Relaxed structures: P-6m2 TaN(10-10) on Fddd Sc2S3(001)

9 cells of TaN(10-10) on 2 of Sc2S3(001), with [1-216] along [110]; the film is strained by +3.4% and −2.4% in the plane and +0.1% along its normal. The learned potential PET-MAD placed the film on the substrate, for up to three pairs of terminations. DFT then relaxed up to 6 Å on each side of the interface, with the rest of the substrate held and the rest of the film rigid, and the same atoms of each slab alone.

The interface (45 N, 48 S, 32 Sc and 45 Ta atoms), relaxed in r2SCAN+rVV10:
170
Lattice="6.3706 0 0 -2.1913 12.0362 0 0 0 48" pbc="T T F"
S 2.259 1.589 7.277
S -0.171 4.431 7.272
S 4.348 7.607 7.277
S 1.919 10.449 7.272
Sc 4.229 3.014 7.537
Sc -0.052 9.032 7.537
Sc 3.185 0.003 9.049
Sc 1.042 3.011 9.013
Sc -1.096 6.021 9.049
Sc 3.132 9.029 9.013
S 5.282 1.504 9.142
S 3.172 4.516 9.142
S 1.001 7.522 9.142
S -1.109 10.534 9.142
S 2.132 1.573 10.877
S -0.041 4.447 10.878
S 4.221 7.591 10.877
S 2.049 10.466 10.878
Sc 4.229 3.01 10.993
Sc -0.052 9.028 10.993
S 5.3 1.571 12.813
Sc 1.045 3.009 12.754
S 3.16 4.447 12.813
S 1.019 7.589 12.813
Sc 3.134 9.027 12.754
S -1.121 10.465 12.813
Sc 0 0 14.547
Sc 2.09 6.018 14.547
S 2.082 1.552 14.6
S 0.008 4.467 14.6
S 4.171 7.57 14.6
S 2.098 10.485 14.6
Sc 4.23 3.009 14.652
Sc -0.051 9.027 14.652
S 5.363 1.483 16.386
Sc 1.045 3.009 16.445
S 3.097 4.536 16.386
S 1.082 7.501 16.386
Sc 3.134 9.027 16.445
S -1.184 10.554 16.386
Sc 0 0 18.268
S 2.052 1.526 18.326
S 0.037 4.492 18.326
Sc 2.09 6.018 18.268
S 4.142 7.545 18.326
S 2.127 10.51 18.326
Sc 3.185 0 20.06
S 5.334 1.457 20.113
S 3.126 4.561 20.113
Sc -1.096 6.018 20.06
S 1.053 7.476 20.113
S -1.154 10.579 20.113
Sc 1.045 3.009 20.166
Sc 3.134 9.027 20.166
S 2.115 1.438 21.899
S -0.025 4.58 21.899
S 4.205 7.456 21.899
S 2.064 10.598 21.899
Sc 0 0 21.958
Sc 2.09 6.018 21.958
Sc 3.151 0.007 23.787
S 5.243 1.46 23.764
S 3.179 4.59 23.783
Sc -1.092 6.02 23.753
S 1.018 7.476 23.775
S -1.127 10.609 23.833
Sc -0.014 8.948 25.528
Sc 6.257 0.053 25.589
Sc 4.242 3.068 25.574
S -0.025 4.546 25.616
Sc 2.129 6.053 25.649
S 4.275 7.484 25.646
S 2.107 1.518 25.678
S 1.923 10.684 25.787
S 5.265 1.517 27.28
S 3.27 4.601 27.281
S 0.914 7.522 27.335
S -1.102 10.497 27.28
Sc -1.021 5.952 27.423
Sc 3.1 0.268 27.54
Ta -1.256 10.155 29.611
N 1.726 0.192 29.756
N -0.759 5.516 29.753
N 4.434 8.191 29.806
N 0.434 2.816 29.943
N 3.211 10.85 29.937
N 4.183 1.434 29.974
N 3.008 4.133 30.05
N 1.865 6.816 30.023
N 0.642 9.51 29.989
Ta 6.112 0.836 30.51
Ta -0.014 7.501 30.522
Ta 2.325 2.168 30.591
Ta 4.912 3.468 30.58
Ta 1.141 4.81 30.579
Ta 3.713 6.138 30.574
Ta 2.564 8.833 30.622
Ta 1.323 11.502 30.685
N 4.862 0.132 32.306
N 1.029 1.442 32.276
N 3.635 2.811 32.327
N -0.161 4.156 32.285
N 2.426 5.483 32.331
N 5.033 6.843 32.252
N 1.211 8.166 32.304
N 3.76 9.43 32.384
N 0.108 10.9 32.406
Ta 5.527 2.131 33.139
Ta 4.324 4.814 33.145
Ta 0.534 6.164 33.14
Ta -0.674 8.855 33.14
Ta -1.825 11.473 33.136
Ta 2.937 0.803 33.17
Ta 1.734 3.482 33.153
Ta 3.125 7.492 33.158
Ta 1.937 10.161 33.186
N 1.638 0.135 34.842
N 4.226 1.472 34.842
N 0.443 2.81 34.842
N 3.031 4.147 34.842
N -0.752 5.484 34.842
N 1.836 6.822 34.842
N 4.424 8.159 34.842
N 0.641 9.496 34.842
N 3.229 10.834 34.842
Ta 6.117 0.804 35.693
Ta 2.334 2.141 35.693
Ta 4.922 3.478 35.693
Ta 1.139 4.816 35.693
Ta 3.727 6.153 35.693
Ta -0.056 7.491 35.693
Ta 2.532 8.828 35.693
Ta -1.25 10.165 35.693
Ta 1.337 11.503 35.693
N 4.819 0.136 37.37
N 1.036 1.473 37.37
N 3.624 2.81 37.37
N -0.159 4.148 37.37
N 2.429 5.485 37.37
N 5.017 6.823 37.37
N 1.234 8.16 37.37
N 3.822 9.497 37.37
N 0.039 10.835 37.37
Ta 2.931 0.809 38.226
Ta 5.519 2.146 38.226
Ta 1.736 3.484 38.226
Ta 4.324 4.821 38.226
Ta 0.541 6.158 38.226
Ta 3.129 7.496 38.226
Ta -0.654 8.833 38.226
Ta 1.934 10.17 38.226
Ta -1.848 11.508 38.226
N 1.634 0.142 39.902
N 4.222 1.479 39.902
N 0.439 2.817 39.902
N 3.027 4.154 39.902
N -0.756 5.491 39.902
N 1.832 6.829 39.902
N 4.42 8.166 39.902
N 0.637 9.503 39.902
N 3.225 10.841 39.902
Ta 6.116 0.812 40.735
Ta 2.333 2.149 40.735
Ta 4.921 3.486 40.735
Ta 1.138 4.824 40.735
Ta 3.726 6.161 40.735
Ta -0.057 7.499 40.735
Ta 2.531 8.836 40.735
Ta -1.251 10.173 40.735
Ta 1.336 11.511 40.735

The strained slab of P-6m2 TaN(10-10) alone (45 N and 45 Ta atoms), relaxed in r2SCAN+rVV10:
90
Lattice="6.3706 0 0 -2.1913 12.0362 0 0 0 24" pbc="T T F"
N 1.624 0.14 6.618
N 4.212 1.477 6.618
N 0.43 2.814 6.618
N 3.017 4.152 6.618
N -0.765 5.489 6.618
N 1.823 6.826 6.618
N 4.41 8.164 6.618
N 0.628 9.501 6.618
N 3.216 10.839 6.618
Ta 6.104 0.809 7.217
Ta 2.321 2.146 7.217
Ta 4.909 3.483 7.217
Ta 1.126 4.821 7.217
Ta 3.714 6.158 7.217
Ta -0.068 7.496 7.217
Ta 2.519 8.833 7.217
Ta -1.263 10.17 7.217
Ta 1.325 11.508 7.217
N 4.809 0.14 8.973
N 1.026 1.477 8.973
N 3.614 2.815 8.973
N -0.168 4.152 8.973
N 2.42 5.489 8.973
N 5.007 6.827 8.973
N 1.225 8.164 8.973
N 3.813 9.501 8.973
N 0.03 10.839 8.973
Ta 2.918 0.809 9.81
Ta 5.506 2.146 9.81
Ta 1.723 3.483 9.81
Ta 4.311 4.821 9.81
Ta 0.528 6.158 9.81
Ta 3.116 7.495 9.81
Ta -0.667 8.833 9.81
Ta 1.921 10.17 9.81
Ta -1.861 11.507 9.81
N 1.623 0.141 11.504
N 4.211 1.478 11.504
N 0.429 2.815 11.504
N 3.017 4.153 11.504
N -0.766 5.49 11.504
N 1.822 6.827 11.504
N 4.41 8.165 11.504
N 0.627 9.502 11.504
N 3.215 10.839 11.504
Ta 6.103 0.809 12.355
Ta 2.32 2.147 12.355
Ta 4.908 3.484 12.355
Ta 1.125 4.821 12.355
Ta 3.713 6.159 12.355
Ta -0.07 7.496 12.355
Ta 2.518 8.833 12.355
Ta -1.265 10.171 12.355
Ta 1.323 11.508 12.355
N 4.804 0.141 14.032
N 1.022 1.479 14.032
N 3.61 2.816 14.032
N -0.173 4.153 14.032
N 2.415 5.491 14.032
N 5.003 6.828 14.032
N 1.22 8.165 14.032
N 3.808 9.503 14.032
N 0.025 10.84 14.032
Ta 2.917 0.815 14.889
Ta 5.504 2.152 14.889
Ta 1.722 3.489 14.889
Ta 4.31 4.827 14.889
Ta 0.527 6.164 14.889
Ta 3.115 7.501 14.889
Ta -0.668 8.839 14.889
Ta 1.92 10.176 14.889
Ta -1.863 11.513 14.889
N 1.619 0.147 16.565
N 4.207 1.485 16.565
N 0.425 2.822 16.565
N 3.013 4.159 16.565
N -0.77 5.497 16.565
N 1.818 6.834 16.565
N 4.406 8.171 16.565
N 0.623 9.509 16.565
N 3.211 10.846 16.565
Ta 6.101 0.817 17.397
Ta 2.319 2.155 17.397
Ta 4.907 3.492 17.397
Ta 1.124 4.829 17.397
Ta 3.712 6.167 17.397
Ta -0.071 7.504 17.397
Ta 2.517 8.841 17.397
Ta -1.266 10.179 17.397
Ta 1.322 11.516 17.397
